Relaxed structures from a DFT study of P on Ru's site at the coherent twin boundary on (10-12) in Ru (P63/mmc)

They can include metastable forms and reference structures, such as a clean host or a free molecule. Learned potentials proposed many of the starting structures, and made any amorphous part.

A guest at one site (PRu263), relaxed in r2SCAN:
264
Lattice="8.1128 -6.3332 0 8.1128 6.3332 0 0 0 34.8499" pbc="T T T"
Ru 2.705 -0.399 0.469
Ru 5.409 -0.399 0.473
Ru 8.113 -0.398 0.474
Ru 10.816 -0.398 0.474
Ru 13.521 -0.399 0.473
Ru 8.112 5.935 0.469
Ru 5.408 -4.146 0.995
Ru 8.114 -4.147 0.99
Ru 10.816 -4.147 0.99
Ru 5.409 2.187 0.995
Ru 8.113 2.183 0.991
Ru 10.817 2.183 0.991
Ru 4.054 -2.139 2.027
Ru 6.764 -2.138 2.031
Ru 9.465 -2.132 2.045
Ru 12.166 -2.138 2.031
Ru 6.763 4.194 2.027
Ru 9.465 4.192 2.027
Ru 1.352 0.46 2.576
Ru 4.055 0.454 2.567
Ru 6.762 0.454 2.573
Ru 9.465 0.454 2.579
Ru 12.168 0.454 2.573
Ru 14.875 0.454 2.567
Ru 5.406 -3.864 3.631
Ru 8.116 -3.858 3.633
Ru 10.814 -3.858 3.633
Ru 5.411 2.469 3.631
Ru 8.112 2.471 3.626
Ru 10.818 2.471 3.626
Ru 2.705 -1.273 4.119
Ru 5.406 -1.272 4.118
Ru 8.114 -1.278 4.145
Ru 10.816 -1.278 4.145
Ru 13.523 -1.272 4.118
Ru 8.112 5.06 4.119
Ru 1.352 0.723 5.196
Ru 4.054 0.725 5.197
Ru 6.764 0.714 5.206
Ru 9.465 0.717 5.211
Ru 12.166 0.714 5.206
Ru 14.876 0.725 5.197
Ru 4.041 -3.049 5.744
Ru 6.774 -3.024 5.732
Ru 12.156 -3.024 5.732
Ru 6.776 3.284 5.744
Ru 9.465 3.299 5.734
Ru 9.465 -3.019 5.757
Ru 5.395 -1.054 6.676
Ru 13.535 -1.054 6.676
Ru 2.704 -1.038 6.697
Ru 8.113 5.295 6.697
Ru 8.14 -1.011 6.775
Ru 10.79 -1.011 6.775
Ru 8.111 -4.656 7.327
Ru 2.706 1.677 7.327
Ru 5.396 1.71 7.336
Ru 8.125 1.661 7.332
Ru 10.805 1.661 7.332
Ru 13.534 1.71 7.336
Ru 4.053 -2.755 8.64
Ru 6.769 -2.744 8.64
Ru 9.465 -2.734 8.64
Ru 12.161 -2.744 8.64
Ru 1.352 -0.161 8.64
Ru 4.079 -0.162 8.64
Ru 6.647 -0.153 8.64
Ru 12.283 -0.153 8.64
Ru 14.851 -0.162 8.64
P 9.465 -0.091 8.64
Ru 6.765 3.578 8.64
Ru 9.465 3.589 8.64
Ru 5.396 1.71 9.943
Ru 8.125 1.661 9.947
Ru 10.805 1.661 9.947
Ru 13.534 1.71 9.943
Ru 8.111 -4.656 9.953
Ru 2.706 1.677 9.953
Ru 8.14 -1.011 10.505
Ru 10.79 -1.011 10.505
Ru 5.395 -1.054 10.603
Ru 13.535 -1.054 10.603
Ru 2.704 -1.038 10.582
Ru 8.113 5.295 10.582
Ru 4.041 -3.049 11.535
Ru 6.774 -3.024 11.548
Ru 9.465 -3.019 11.522
Ru 12.156 -3.024 11.548
Ru 6.776 3.284 11.535
Ru 9.465 3.299 11.545
Ru 1.352 0.723 12.083
Ru 4.054 0.725 12.082
Ru 6.764 0.714 12.073
Ru 9.465 0.717 12.069
Ru 12.166 0.714 12.073
Ru 14.876 0.725 12.082
Ru 8.114 -1.278 13.135
Ru 10.816 -1.278 13.135
Ru 2.705 -1.273 13.16
Ru 5.406 -1.272 13.162
Ru 13.523 -1.272 13.162
Ru 8.112 5.06 13.16
Ru 5.406 -3.864 13.649
Ru 8.116 -3.858 13.647
Ru 10.814 -3.858 13.647
Ru 5.411 2.469 13.649
Ru 8.112 2.471 13.653
Ru 10.818 2.471 13.653
Ru 1.352 0.46 14.704
Ru 4.055 0.454 14.712
Ru 6.762 0.454 14.707
Ru 9.465 0.454 14.701
Ru 12.168 0.454 14.707
Ru 14.875 0.454 14.712
Ru 6.764 -2.138 15.248
Ru 9.465 -2.132 15.235
Ru 12.166 -2.138 15.248
Ru 4.054 -2.139 15.252
Ru 6.763 4.194 15.252
Ru 9.465 4.192 15.252
Ru 5.408 -4.146 16.284
Ru 8.114 -4.147 16.289
Ru 10.816 -4.147 16.289
Ru 5.409 2.187 16.284
Ru 8.113 2.183 16.289
Ru 10.817 2.183 16.289
Ru 2.705 -0.399 16.81
Ru 5.409 -0.399 16.806
Ru 8.113 -0.398 16.806
Ru 10.816 -0.398 16.806
Ru 13.521 -0.399 16.806
Ru 8.112 5.935 16.81
Ru 4.057 -2.419 17.877
Ru 6.761 -2.416 17.873
Ru 9.465 -2.418 17.87
Ru 12.169 -2.416 17.873
Ru 6.76 3.914 17.877
Ru 9.465 3.917 17.875
Ru 6.761 -5.001 18.394
Ru 9.465 -5.002 18.395
Ru 4.056 1.332 18.394
Ru 6.761 1.332 18.394
Ru 9.465 1.332 18.396
Ru 12.169 1.332 18.394
Ru 2.704 -0.677 19.436
Ru 5.409 -0.677 19.433
Ru 8.113 -0.677 19.433
Ru 10.817 -0.677 19.433
Ru 13.521 -0.677 19.433
Ru 8.113 5.656 19.436
Ru 5.409 -3.27 19.975
Ru 8.113 -3.269 19.974
Ru 10.817 -3.269 19.974
Ru 5.409 3.063 19.975
Ru 8.113 3.064 19.974
Ru 10.817 3.064 19.974
Ru 1.352 1.045 21.034
Ru 4.057 1.046 21.033
Ru 6.761 1.045 21.033
Ru 9.465 1.045 21.034
Ru 12.169 1.045 21.033
Ru 14.873 1.046 21.033
Ru 4.056 -1.543 21.529
Ru 6.761 -1.543 21.528
Ru 9.465 -1.544 21.528
Ru 12.169 -1.543 21.528
Ru 6.761 4.79 21.529
Ru 9.465 4.79 21.528
Ru 5.409 -3.533 22.609
Ru 8.113 -3.533 22.608
Ru 10.817 -3.533 22.608
Ru 5.408 2.8 22.609
Ru 8.113 2.8 22.609
Ru 10.817 2.8 22.609
Ru 8.113 -6.115 23.141
Ru 2.704 0.218 23.141
Ru 5.408 0.219 23.14
Ru 8.113 0.219 23.141
Ru 10.817 0.219 23.141
Ru 13.522 0.219 23.14
Ru 4.057 -1.78 24.11
Ru 6.761 -1.78 24.111
Ru 9.465 -1.78 24.109
Ru 12.169 -1.78 24.111
Ru 6.76 4.553 24.11
Ru 9.465 4.552 24.111
Ru 6.761 -4.508 24.753
Ru 9.465 -4.508 24.754
Ru 4.056 1.826 24.753
Ru 6.761 1.824 24.754
Ru 9.465 1.826 24.753
Ru 12.169 1.824 24.754
Ru 5.407 -2.654 26.065
Ru 8.114 -2.654 26.065
Ru 10.816 -2.654 26.065
Ru 2.704 -0.065 26.065
Ru 5.408 -0.065 26.065
Ru 8.113 -0.064 26.065
Ru 10.817 -0.064 26.065
Ru 13.522 -0.065 26.065
Ru 5.41 3.679 26.065
Ru 8.112 3.679 26.065
Ru 10.818 3.679 26.065
Ru 8.113 6.268 26.065
Ru 6.761 -4.508 27.376
Ru 9.465 -4.508 27.375
Ru 4.056 1.826 27.376
Ru 6.761 1.824 27.375
Ru 9.465 1.826 27.376
Ru 12.169 1.824 27.375
Ru 4.057 -1.78 28.019
Ru 6.761 -1.78 28.018
Ru 9.465 -1.78 28.02
Ru 12.169 -1.78 28.018
Ru 6.76 4.553 28.019
Ru 9.465 4.552 28.018
Ru 8.113 -6.115 28.988
Ru 2.704 0.218 28.988
Ru 5.408 0.219 28.989
Ru 8.113 0.219 28.988
Ru 10.817 0.219 28.988
Ru 13.522 0.219 28.989
Ru 5.409 -3.533 29.52
Ru 8.113 -3.533 29.521
Ru 10.817 -3.533 29.521
Ru 5.408 2.8 29.52
Ru 8.113 2.8 29.521
Ru 10.817 2.8 29.521
Ru 4.056 -1.543 30.6
Ru 6.761 -1.543 30.601
Ru 9.465 -1.544 30.602
Ru 12.169 -1.543 30.601
Ru 6.761 4.79 30.6
Ru 9.465 4.79 30.601
Ru 1.352 1.045 31.095
Ru 4.057 1.046 31.096
Ru 6.761 1.045 31.096
Ru 9.465 1.045 31.095
Ru 12.169 1.045 31.096
Ru 14.873 1.046 31.096
Ru 5.409 -3.27 32.154
Ru 8.113 -3.269 32.155
Ru 10.817 -3.269 32.155
Ru 5.409 3.063 32.154
Ru 8.113 3.064 32.155
Ru 10.817 3.064 32.155
Ru 2.704 -0.677 32.694
Ru 5.409 -0.677 32.696
Ru 8.113 -0.677 32.696
Ru 10.817 -0.677 32.696
Ru 13.521 -0.677 32.696
Ru 8.113 5.656 32.694
Ru 6.761 -5.001 33.735
Ru 9.465 -5.002 33.734
Ru 4.056 1.332 33.735
Ru 6.761 1.332 33.735
Ru 9.465 1.332 33.733
Ru 12.169 1.332 33.735
Ru 4.057 -2.419 34.252
Ru 6.761 -2.416 34.256
Ru 9.465 -2.418 34.259
Ru 12.169 -2.416 34.256
Ru 6.76 3.914 34.252
Ru 9.465 3.917 34.254

A guest at one site (PRu263), relaxed in r2SCAN:
264
Lattice="8.1128 -6.3332 0 8.1128 6.3332 0 0 0 34.8499" pbc="T T T"
Ru 2.705 -0.398 0.451
Ru 5.407 -0.394 0.452
Ru 8.111 -0.395 0.452
Ru 10.819 -0.395 0.452
Ru 13.523 -0.394 0.452
Ru 8.112 5.935 0.451
Ru 5.408 -4.144 0.972
Ru 8.111 -4.147 0.966
Ru 10.819 -4.147 0.966
Ru 5.409 2.189 0.972
Ru 8.113 2.187 0.97
Ru 10.817 2.187 0.97
Ru 4.055 -2.138 2.009
Ru 6.757 -2.134 2.004
Ru 9.465 -2.141 1.999
Ru 12.173 -2.134 2.004
Ru 6.762 4.195 2.009
Ru 9.465 4.199 2.016
Ru 1.352 0.457 2.548
Ru 6.757 0.461 2.55
Ru 9.465 0.458 2.545
Ru 12.173 0.461 2.55
Ru 4.057 0.458 2.555
Ru 14.873 0.458 2.555
Ru 5.408 -3.858 3.608
Ru 8.108 -3.862 3.59
Ru 10.822 -3.862 3.59
Ru 5.41 2.476 3.608
Ru 8.112 2.476 3.612
Ru 10.817 2.476 3.612
Ru 2.705 -1.271 4.103
Ru 5.408 -1.271 4.1
Ru 8.11 -1.265 4.08
Ru 10.82 -1.265 4.08
Ru 13.522 -1.271 4.1
Ru 8.112 5.063 4.103
Ru 1.352 0.734 5.181
Ru 4.057 0.721 5.178
Ru 6.764 0.716 5.191
Ru 9.465 0.724 5.177
Ru 12.165 0.716 5.191
Ru 14.873 0.721 5.178
Ru 4.053 -3.04 5.727
Ru 6.766 -3.03 5.704
Ru 9.465 -3.016 5.651
Ru 12.164 -3.03 5.704
Ru 6.764 3.293 5.727
Ru 9.465 3.302 5.724
Ru 8.084 -1.009 6.642
Ru 10.846 -1.009 6.642
Ru 2.698 -1.041 6.685
Ru 5.401 -1.039 6.683
Ru 13.529 -1.039 6.683
Ru 8.119 5.292 6.685
Ru 8.113 -4.665 7.281
Ru 2.704 1.668 7.281
Ru 5.382 1.707 7.333
Ru 8.132 1.671 7.336
Ru 10.798 1.671 7.336
Ru 13.547 1.707 7.333
P 9.465 -3.066 8.64
Ru 4.09 -2.754 8.64
Ru 6.835 -2.706 8.64
Ru 12.095 -2.706 8.64
Ru 9.465 -0.362 8.64
Ru 1.352 -0.16 8.64
Ru 4.058 -0.164 8.64
Ru 14.872 -0.164 8.64
Ru 6.749 -0.14 8.64
Ru 12.181 -0.14 8.64
Ru 6.727 3.579 8.64
Ru 9.465 3.583 8.64
Ru 5.382 1.707 9.946
Ru 8.132 1.671 9.944
Ru 10.798 1.671 9.944
Ru 13.547 1.707 9.946
Ru 8.113 -4.665 9.998
Ru 2.704 1.668 9.998
Ru 2.698 -1.041 10.595
Ru 5.401 -1.039 10.596
Ru 8.084 -1.009 10.638
Ru 10.846 -1.009 10.638
Ru 13.529 -1.039 10.596
Ru 8.119 5.292 10.595
Ru 4.053 -3.04 11.553
Ru 6.766 -3.03 11.575
Ru 9.465 -3.016 11.628
Ru 12.164 -3.03 11.575
Ru 6.764 3.293 11.553
Ru 9.465 3.302 11.555
Ru 1.352 0.734 12.098
Ru 4.057 0.721 12.101
Ru 6.764 0.716 12.088
Ru 9.465 0.724 12.102
Ru 12.165 0.716 12.088
Ru 14.873 0.721 12.101
Ru 2.705 -1.271 13.176
Ru 5.408 -1.271 13.179
Ru 8.11 -1.265 13.2
Ru 10.82 -1.265 13.2
Ru 13.522 -1.271 13.179
Ru 8.112 5.063 13.176
Ru 5.408 -3.858 13.671
Ru 8.108 -3.862 13.689
Ru 10.822 -3.862 13.689
Ru 5.41 2.476 13.671
Ru 8.112 2.476 13.667
Ru 10.817 2.476 13.667
Ru 1.352 0.457 14.731
Ru 4.057 0.458 14.724
Ru 6.757 0.461 14.73
Ru 9.465 0.458 14.734
Ru 12.173 0.461 14.73
Ru 14.873 0.458 14.724
Ru 4.055 -2.138 15.27
Ru 6.757 -2.134 15.275
Ru 9.465 -2.141 15.28
Ru 12.173 -2.134 15.275
Ru 6.762 4.195 15.27
Ru 9.465 4.199 15.264
Ru 5.408 -4.144 16.307
Ru 8.111 -4.147 16.313
Ru 10.819 -4.147 16.313
Ru 5.409 2.189 16.307
Ru 8.113 2.187 16.309
Ru 10.817 2.187 16.309
Ru 2.705 -0.398 16.828
Ru 5.407 -0.394 16.827
Ru 8.111 -0.395 16.827
Ru 10.819 -0.395 16.827
Ru 13.523 -0.394 16.827
Ru 8.112 5.935 16.828
Ru 4.057 -2.415 17.891
Ru 6.76 -2.414 17.895
Ru 9.465 -2.414 17.895
Ru 12.17 -2.414 17.895
Ru 6.761 3.919 17.891
Ru 9.465 3.918 17.891
Ru 6.76 -4.999 18.412
Ru 9.465 -5.002 18.413
Ru 4.057 1.334 18.412
Ru 6.76 1.334 18.411
Ru 9.465 1.337 18.409
Ru 12.17 1.334 18.411
Ru 2.705 -0.675 19.449
Ru 5.408 -0.675 19.449
Ru 8.113 -0.674 19.449
Ru 10.817 -0.674 19.449
Ru 13.522 -0.675 19.449
Ru 8.112 5.658 19.449
Ru 5.409 -3.268 19.99
Ru 8.113 -3.268 19.99
Ru 10.817 -3.268 19.99
Ru 5.408 3.065 19.99
Ru 8.113 3.065 19.988
Ru 10.817 3.065 19.988
Ru 1.352 1.047 21.046
Ru 4.056 1.047 21.046
Ru 6.761 1.047 21.044
Ru 9.465 1.048 21.045
Ru 12.169 1.047 21.044
Ru 14.874 1.047 21.046
Ru 4.057 -1.542 21.539
Ru 6.761 -1.542 21.54
Ru 9.465 -1.542 21.541
Ru 12.169 -1.542 21.54
Ru 6.76 4.791 21.539
Ru 9.465 4.791 21.539
Ru 5.408 -3.532 22.618
Ru 8.113 -3.532 22.618
Ru 10.817 -3.532 22.618
Ru 5.409 2.801 22.618
Ru 8.112 2.801 22.617
Ru 10.818 2.801 22.617
Ru 8.113 -6.113 23.149
Ru 2.704 0.22 23.149
Ru 5.409 0.22 23.149
Ru 8.113 0.22 23.149
Ru 10.817 0.22 23.149
Ru 13.521 0.22 23.149
Ru 4.056 -1.777 24.116
Ru 6.761 -1.777 24.116
Ru 9.465 -1.776 24.117
Ru 12.169 -1.777 24.116
Ru 6.761 4.556 24.116
Ru 9.465 4.556 24.116
Ru 6.761 -4.508 24.756
Ru 9.465 -4.507 24.756
Ru 4.056 1.826 24.756
Ru 6.76 1.826 24.756
Ru 9.465 1.826 24.756
Ru 12.169 1.826 24.756
Ru 5.409 -2.655 26.065
Ru 8.112 -2.655 26.065
Ru 10.818 -2.655 26.065
Ru 2.704 -0.067 26.065
Ru 5.409 -0.066 26.065
Ru 8.113 -0.067 26.065
Ru 10.817 -0.067 26.065
Ru 13.521 -0.066 26.065
Ru 5.408 3.678 26.065
Ru 8.113 3.678 26.065
Ru 10.817 3.678 26.065
Ru 8.113 6.266 26.065
Ru 6.761 -4.508 27.373
Ru 9.465 -4.507 27.373
Ru 4.056 1.826 27.373
Ru 6.76 1.826 27.373
Ru 9.465 1.826 27.373
Ru 12.169 1.826 27.373
Ru 4.056 -1.777 28.013
Ru 6.761 -1.777 28.013
Ru 9.465 -1.776 28.012
Ru 12.169 -1.777 28.013
Ru 6.761 4.556 28.013
Ru 9.465 4.556 28.013
Ru 8.113 -6.113 28.981
Ru 2.704 0.22 28.981
Ru 5.409 0.22 28.98
Ru 8.113 0.22 28.981
Ru 10.817 0.22 28.981
Ru 13.521 0.22 28.98
Ru 5.408 -3.532 29.511
Ru 8.113 -3.532 29.511
Ru 10.817 -3.532 29.511
Ru 5.409 2.801 29.511
Ru 8.112 2.801 29.512
Ru 10.818 2.801 29.512
Ru 4.057 -1.542 30.59
Ru 6.761 -1.542 30.589
Ru 9.465 -1.542 30.589
Ru 12.169 -1.542 30.589
Ru 6.76 4.791 30.59
Ru 9.465 4.791 30.59
Ru 1.352 1.047 31.083
Ru 4.056 1.047 31.083
Ru 6.761 1.047 31.085
Ru 9.465 1.048 31.084
Ru 12.169 1.047 31.085
Ru 14.874 1.047 31.083
Ru 5.409 -3.268 32.139
Ru 8.113 -3.268 32.139
Ru 10.817 -3.268 32.139
Ru 5.408 3.065 32.139
Ru 8.113 3.065 32.141
Ru 10.817 3.065 32.141
Ru 2.705 -0.675 32.68
Ru 5.408 -0.675 32.68
Ru 8.113 -0.674 32.68
Ru 10.817 -0.674 32.68
Ru 13.522 -0.675 32.68
Ru 8.112 5.658 32.68
Ru 6.76 -4.999 33.717
Ru 9.465 -5.002 33.716
Ru 4.057 1.334 33.717
Ru 6.76 1.334 33.718
Ru 9.465 1.337 33.72
Ru 12.17 1.334 33.718
Ru 4.057 -2.415 34.238
Ru 6.76 -2.414 34.234
Ru 9.465 -2.414 34.234
Ru 12.17 -2.414 34.234
Ru 6.761 3.919 34.238
Ru 9.465 3.918 34.238

A guest at one site (PRu263), relaxed in r2SCAN:
264
Lattice="8.1128 -6.3332 0 8.1128 6.3332 0 0 0 34.8499" pbc="T T T"
Ru 2.706 -0.427 0.465
Ru 5.409 -0.427 0.466
Ru 8.113 -0.427 0.465
Ru 10.817 -0.427 0.466
Ru 13.52 -0.427 0.465
Ru 8.113 5.912 0.473
Ru 5.41 -4.176 0.985
Ru 8.113 -4.18 0.987
Ru 10.816 -4.176 0.985
Ru 5.409 2.154 0.98
Ru 8.113 2.159 0.984
Ru 10.817 2.154 0.98
Ru 4.062 -2.171 2.021
Ru 6.763 -2.172 2.027
Ru 9.462 -2.172 2.027
Ru 12.164 -2.171 2.021
Ru 6.759 4.164 2.017
Ru 9.467 4.164 2.017
Ru 1.351 0.425 2.573
Ru 4.059 0.423 2.568
Ru 6.76 0.419 2.563
Ru 9.466 0.419 2.563
Ru 12.166 0.423 2.568
Ru 14.874 0.425 2.573
Ru 5.412 -3.897 3.624
Ru 8.113 -3.894 3.63
Ru 10.813 -3.897 3.624
Ru 5.405 2.445 3.616
Ru 8.113 2.435 3.611
Ru 10.82 2.445 3.616
Ru 2.705 -1.297 4.113
Ru 5.419 -1.313 4.13
Ru 8.113 -1.307 4.126
Ru 10.806 -1.313 4.13
Ru 13.521 -1.297 4.113
Ru 8.113 5.019 4.112
Ru 1.336 0.645 5.209
Ru 14.889 0.645 5.209
Ru 4.061 0.69 5.191
Ru 6.762 0.683 5.199
Ru 9.463 0.683 5.199
Ru 12.164 0.69 5.191
Ru 4.056 -3.061 5.707
Ru 12.169 -3.061 5.707
Ru 6.755 3.256 5.697
Ru 9.471 3.256 5.697
Ru 6.779 -3.083 5.756
Ru 9.447 -3.083 5.756
Ru 2.711 -1.073 6.688
Ru 5.412 -1.071 6.697
Ru 10.814 -1.071 6.697
Ru 13.515 -1.073 6.688
Ru 8.113 -1.047 6.702
Ru 8.113 5.207 6.662
Ru 2.763 1.697 7.346
Ru 5.382 1.706 7.338
Ru 8.113 1.711 7.344
Ru 10.843 1.706 7.338
Ru 13.463 1.697 7.346
P 8.113 -4.295 7.513
Ru 4.075 -0.161 8.628
Ru 12.15 -0.161 8.628
Ru 1.305 -0.073 8.551
Ru 6.752 -0.126 8.633
Ru 9.474 -0.126 8.633
Ru 14.92 -0.073 8.551
Ru 4.042 -2.74 8.651
Ru 6.722 -2.701 8.687
Ru 9.503 -2.701 8.687
Ru 12.183 -2.74 8.651
Ru 6.766 3.624 8.663
Ru 9.46 3.624 8.663
Ru 8.113 1.711 9.95
Ru 8.113 -4.638 9.998
Ru 2.711 1.699 9.965
Ru 5.409 1.704 9.959
Ru 10.816 1.704 9.959
Ru 13.515 1.699 9.965
Ru 2.677 -0.99 10.549
Ru 13.549 -0.99 10.549
Ru 8.113 5.358 10.544
Ru 5.409 -1.002 10.595
Ru 8.113 -1.012 10.579
Ru 10.817 -1.002 10.595
Ru 4.049 -2.994 11.547
Ru 12.176 -2.994 11.547
Ru 6.766 3.34 11.537
Ru 9.459 3.34 11.537
Ru 6.756 -2.999 11.556
Ru 9.469 -2.999 11.556
Ru 1.355 0.746 12.096
Ru 14.87 0.746 12.096
Ru 4.055 0.752 12.081
Ru 6.762 0.75 12.091
Ru 9.464 0.75 12.091
Ru 12.171 0.752 12.081
Ru 2.703 -1.242 13.148
Ru 13.522 -1.242 13.148
Ru 5.407 -1.243 13.165
Ru 8.113 -1.247 13.161
Ru 10.819 -1.243 13.165
Ru 8.113 5.081 13.154
Ru 5.406 -3.833 13.66
Ru 8.113 -3.838 13.665
Ru 10.819 -3.833 13.66
Ru 5.411 2.499 13.653
Ru 8.113 2.504 13.651
Ru 10.814 2.499 13.653
Ru 1.354 0.478 14.717
Ru 4.056 0.478 14.715
Ru 6.761 0.479 14.717
Ru 9.465 0.479 14.717
Ru 12.17 0.478 14.715
Ru 14.872 0.478 14.717
Ru 4.054 -2.115 15.253
Ru 6.761 -2.117 15.256
Ru 9.464 -2.117 15.256
Ru 12.172 -2.115 15.253
Ru 6.761 4.219 15.251
Ru 9.464 4.219 15.251
Ru 5.409 -4.125 16.293
Ru 8.113 -4.126 16.295
Ru 10.817 -4.125 16.293
Ru 5.409 2.209 16.29
Ru 8.113 2.205 16.295
Ru 10.816 2.209 16.29
Ru 2.704 -0.377 16.812
Ru 5.408 -0.378 16.813
Ru 8.113 -0.376 16.811
Ru 10.818 -0.378 16.813
Ru 13.522 -0.377 16.812
Ru 8.113 5.954 16.813
Ru 4.056 -2.4 17.88
Ru 6.761 -2.399 17.88
Ru 9.465 -2.399 17.88
Ru 12.17 -2.4 17.88
Ru 6.761 3.934 17.878
Ru 9.465 3.934 17.878
Ru 6.761 -4.985 18.4
Ru 9.465 -4.985 18.4
Ru 4.057 1.348 18.398
Ru 6.76 1.348 18.399
Ru 9.466 1.348 18.399
Ru 12.169 1.348 18.398
Ru 2.704 -0.662 19.438
Ru 5.409 -0.662 19.437
Ru 8.113 -0.662 19.438
Ru 10.817 -0.662 19.437
Ru 13.521 -0.662 19.438
Ru 8.113 5.671 19.438
Ru 5.409 -3.257 19.978
Ru 8.113 -3.256 19.978
Ru 10.817 -3.257 19.978
Ru 5.408 3.078 19.977
Ru 8.113 3.076 19.978
Ru 10.817 3.078 19.977
Ru 6.761 -5.277 21.036
Ru 1.352 1.057 21.036
Ru 4.056 1.057 21.036
Ru 6.761 1.057 21.036
Ru 9.465 1.057 21.036
Ru 12.169 1.057 21.036
Ru 4.057 -1.534 21.532
Ru 6.761 -1.534 21.532
Ru 9.465 -1.534 21.532
Ru 12.169 -1.534 21.532
Ru 6.761 4.799 21.531
Ru 9.465 4.799 21.531
Ru 5.408 -3.525 22.611
Ru 8.113 -3.525 22.611
Ru 10.817 -3.525 22.611
Ru 5.409 2.808 22.61
Ru 8.113 2.808 22.61
Ru 10.817 2.808 22.61
Ru 8.113 -6.108 23.139
Ru 2.704 0.225 23.14
Ru 5.409 0.225 23.138
Ru 8.113 0.224 23.14
Ru 10.817 0.225 23.138
Ru 13.522 0.225 23.14
Ru 4.056 -1.773 24.112
Ru 6.76 -1.774 24.112
Ru 9.465 -1.774 24.112
Ru 12.17 -1.773 24.112
Ru 6.761 4.56 24.113
Ru 9.465 4.56 24.113
Ru 6.761 -4.51 24.755
Ru 9.465 -4.51 24.755
Ru 4.056 1.823 24.755
Ru 6.761 1.823 24.755
Ru 9.465 1.823 24.755
Ru 12.169 1.823 24.755
Ru 5.409 -2.659 26.061
Ru 8.113 -2.659 26.061
Ru 10.817 -2.659 26.061
Ru 2.704 -0.07 26.063
Ru 5.409 -0.07 26.066
Ru 8.113 -0.07 26.063
Ru 10.817 -0.07 26.066
Ru 13.521 -0.07 26.063
Ru 5.409 3.674 26.061
Ru 8.113 3.674 26.062
Ru 10.817 3.674 26.061
Ru 8.113 6.263 26.067
Ru 6.761 -4.514 27.376
Ru 9.465 -4.514 27.376
Ru 4.056 1.818 27.375
Ru 6.761 1.818 27.375
Ru 9.465 1.818 27.375
Ru 12.169 1.818 27.375
Ru 4.056 -1.793 28.017
Ru 6.761 -1.794 28.017
Ru 9.465 -1.794 28.017
Ru 12.169 -1.793 28.017
Ru 6.761 4.541 28.017
Ru 9.465 4.541 28.017
Ru 8.113 -6.129 28.984
Ru 2.704 0.205 28.984
Ru 5.408 0.204 28.981
Ru 8.113 0.204 28.984
Ru 10.817 0.204 28.981
Ru 13.521 0.205 28.984
Ru 5.409 -3.55 29.517
Ru 8.113 -3.549 29.517
Ru 10.817 -3.55 29.517
Ru 5.409 2.784 29.518
Ru 8.113 2.783 29.516
Ru 10.817 2.784 29.518
Ru 4.056 -1.562 30.597
Ru 6.761 -1.562 30.597
Ru 9.464 -1.562 30.597
Ru 12.169 -1.562 30.597
Ru 6.761 4.772 30.597
Ru 9.465 4.772 30.597
Ru 1.353 1.025 31.092
Ru 4.056 1.026 31.091
Ru 6.761 1.025 31.09
Ru 9.465 1.025 31.09
Ru 12.169 1.026 31.091
Ru 14.873 1.025 31.092
Ru 8.113 -3.29 32.149
Ru 5.408 3.043 32.148
Ru 10.817 3.043 32.148
Ru 5.408 -3.29 32.151
Ru 10.817 -3.29 32.151
Ru 8.113 3.043 32.15
Ru 2.703 -0.698 32.691
Ru 5.409 -0.699 32.691
Ru 8.113 -0.696 32.692
Ru 10.816 -0.699 32.691
Ru 13.522 -0.698 32.691
Ru 8.113 5.634 32.691
Ru 6.761 -5.026 33.73
Ru 9.464 -5.026 33.73
Ru 4.056 1.307 33.728
Ru 6.761 1.306 33.725
Ru 9.465 1.306 33.725
Ru 12.169 1.307 33.728
Ru 4.057 -2.444 34.248
Ru 12.169 -2.444 34.248
Ru 6.761 3.89 34.247
Ru 9.465 3.89 34.247
Ru 6.76 -2.444 34.25
Ru 9.466 -2.444 34.25
